Relaxed structures: Fm-3m Pt(100) on P-6m2 NbN(10-12)

9 cells of Pt(100) on 4 of NbN(10-12), with [01-1] along [5-4-1-3]; the film is strained by −0.1% and −0.8% in the plane and +0.8% along its normal. The learned potential PET-MAD placed the film on the substrate, for up to three pairs of terminations. DFT then relaxed up to 6 Å on each side of the interface, with the rest of the substrate held and the rest of the film rigid, and the same atoms of each slab alone.

The interface (N40Nb40Pt54), relaxed in r2SCAN+rVV10:
134
Lattice="5.8961 5.8588 0 -5.8961 5.8588 0 0 0 38.4" pbc="T T F"
N -2.947 4.335 7.337
N 0.001 4.334 7.337
N 2.949 4.335 7.337
N 0.001 10.193 7.337
Nb -1.47 3.319 8.067
Nb 1.478 3.319 8.067
Nb -1.47 9.177 8.067
Nb 1.478 9.177 8.067
N -4.42 7.091 8.561
N -1.472 7.091 8.561
N 1.476 7.091 8.561
N 4.424 7.091 8.561
Nb -2.944 5.672 9.164
Nb 0.004 5.672 9.164
Nb 2.952 5.672 9.164
Nb 0.004 11.531 9.164
N -2.945 3.436 9.793
N 0.003 3.436 9.793
N 2.951 3.436 9.793
N 0.003 9.295 9.793
Nb -1.472 1.98 10.561
Nb 1.476 1.98 10.561
Nb -1.472 7.838 10.561
Nb 1.476 7.838 10.561
N -4.421 5.666 10.921
N -1.473 5.666 10.921
N 1.475 5.666 10.921
N 4.423 5.666 10.921
Nb -2.947 4.237 11.776
Nb 0.001 4.237 11.776
Nb 2.949 4.237 11.776
Nb 0.001 10.096 11.776
N 0 2.031 12.231
N -2.948 7.89 12.231
N 0 7.89 12.231
N 2.948 7.89 12.231
Nb -4.422 6.451 13.04
Nb -1.474 6.451 13.04
Nb 1.474 6.451 13.04
Nb 4.422 6.451 13.04
N -1.474 4.263 13.457
N 1.474 4.263 13.457
N -1.474 10.122 13.457
N 1.474 10.122 13.457
Nb 0.005 2.822 14.298
Nb -2.953 8.681 14.298
Nb -0.004 8.678 14.274
Nb 2.952 8.678 14.274
N 0 0.634 14.716
N -2.948 6.493 14.716
N 0.005 6.482 14.71
N 2.943 6.482 14.71
Nb -4.422 5.032 15.526
Nb -1.475 5.036 15.55
Nb 4.423 5.036 15.55
Nb 1.474 5.038 15.582
N 1.474 8.73 15.935
N -1.462 2.881 15.95
N 1.474 2.884 16.001
N -1.486 8.74 15.95
Nb 0.016 1.402 16.812
Nb -2.964 7.26 16.812
Nb -0.01 7.304 16.751
Nb 2.958 7.304 16.751
N -2.961 5.044 17.072
N 0.013 10.903 17.072
N -0.02 5.11 17.286
N 2.968 5.11 17.286
Nb -1.544 3.667 18.098
Nb -1.404 9.526 18.098
Nb 1.474 9.561 18.086
Nb 1.474 3.707 18.182
N 1.474 7.381 18.236
N -1.483 1.537 18.302
N -1.465 7.396 18.302
N 1.474 1.527 18.388
Nb 0.027 6.18 19.345
Nb 2.921 6.179 19.344
Nb -0.071 1.11 19.78
Nb -2.878 6.969 19.78
Pt -2.961 4.553 20.317
Pt 0.013 10.412 20.317
Pt -0.379 3.852 20.527
Pt 3.327 3.852 20.527
Pt 1.474 8.139 20.561
Pt -0.938 7.677 21.403
Pt 3.887 7.677 21.403
Pt 1.474 2.252 21.48
Pt 1.474 5.622 21.528
Pt -4.422 5.68 22.627
Pt -2.489 3.866 23.113
Pt -0.46 9.725 23.114
Pt 1.474 7.753 23.237
Pt -0.639 5.748 23.254
Pt 3.587 5.748 23.254
Pt -0.346 1.782 23.375
Pt -2.603 7.641 23.375
Pt 1.474 3.891 23.491
Pt 1.474 9.677 25.141
Pt -2.532 5.723 25.245
Pt 5.479 5.723 25.245
Pt -0.504 7.741 25.228
Pt 3.451 7.741 25.228
Pt 1.474 1.865 25.343
Pt -0.547 3.846 25.258
Pt 3.495 3.846 25.258
Pt 1.474 5.844 25.294
Pt -0.492 1.874 27.223
Pt -2.457 3.827 27.223
Pt 1.474 3.827 27.223
Pt -4.422 5.78 27.223
Pt -0.492 5.78 27.223
Pt 3.439 5.78 27.223
Pt -2.457 7.733 27.223
Pt 1.474 7.733 27.223
Pt -0.492 9.686 27.223
Pt 1.474 1.873 29.197
Pt -0.492 3.826 29.197
Pt 3.439 3.826 29.197
Pt -2.457 5.779 29.197
Pt 1.474 5.779 29.197
Pt 5.404 5.779 29.197
Pt -0.492 7.732 29.197
Pt 3.439 7.732 29.197
Pt 1.474 9.685 29.197
Pt -0.492 1.874 31.123
Pt -2.458 3.827 31.123
Pt 1.473 3.827 31.123
Pt -4.423 5.78 31.123
Pt -0.492 5.78 31.123
Pt 3.438 5.78 31.123
Pt -2.458 7.733 31.123
Pt 1.473 7.733 31.123
Pt -0.492 9.686 31.123

The strained slab of Fm-3m Pt(100) alone (Pt54), relaxed in r2SCAN+rVV10:
54
Lattice="5.8961 5.8588 0 -5.8961 5.8588 0 0 0 23.04" pbc="T T F"
Pt 1.472 1.856 6.64
Pt -0.493 3.809 6.64
Pt 3.437 3.809 6.64
Pt -2.459 5.762 6.639
Pt 1.472 5.762 6.64
Pt 5.403 5.762 6.64
Pt -0.493 7.715 6.639
Pt 3.438 7.715 6.639
Pt 1.472 9.668 6.639
Pt -0.493 1.856 8.58
Pt -2.458 3.809 8.579
Pt 1.473 3.809 8.58
Pt -4.424 5.762 8.58
Pt -0.493 5.762 8.58
Pt 3.438 5.762 8.58
Pt -2.458 7.715 8.58
Pt 1.473 7.715 8.579
Pt -0.493 9.668 8.58
Pt 1.472 1.855 10.543
Pt -0.493 3.809 10.543
Pt 3.438 3.808 10.543
Pt -2.458 5.761 10.543
Pt 1.472 5.762 10.543
Pt 5.403 5.761 10.543
Pt -0.493 7.714 10.543
Pt 3.438 7.715 10.543
Pt 1.473 9.667 10.543
Pt -0.492 1.855 12.504
Pt -2.458 3.808 12.504
Pt 1.473 3.808 12.504
Pt -4.423 5.761 12.504
Pt -0.493 5.761 12.504
Pt 3.438 5.761 12.504
Pt -2.458 7.714 12.504
Pt 1.473 7.714 12.504
Pt -0.493 9.667 12.504
Pt 1.473 1.855 14.478
Pt -0.493 3.808 14.478
Pt 3.438 3.808 14.478
Pt -2.458 5.761 14.478
Pt 1.473 5.761 14.478
Pt 5.404 5.761 14.478
Pt -0.493 7.713 14.478
Pt 3.438 7.713 14.478
Pt 1.473 9.666 14.478
Pt -0.493 1.855 16.404
Pt -2.459 3.808 16.404
Pt 1.472 3.808 16.404
Pt -4.424 5.761 16.404
Pt -0.493 5.761 16.404
Pt 3.437 5.761 16.404
Pt -2.459 7.714 16.404
Pt 1.472 7.714 16.404
Pt -0.493 9.667 16.404
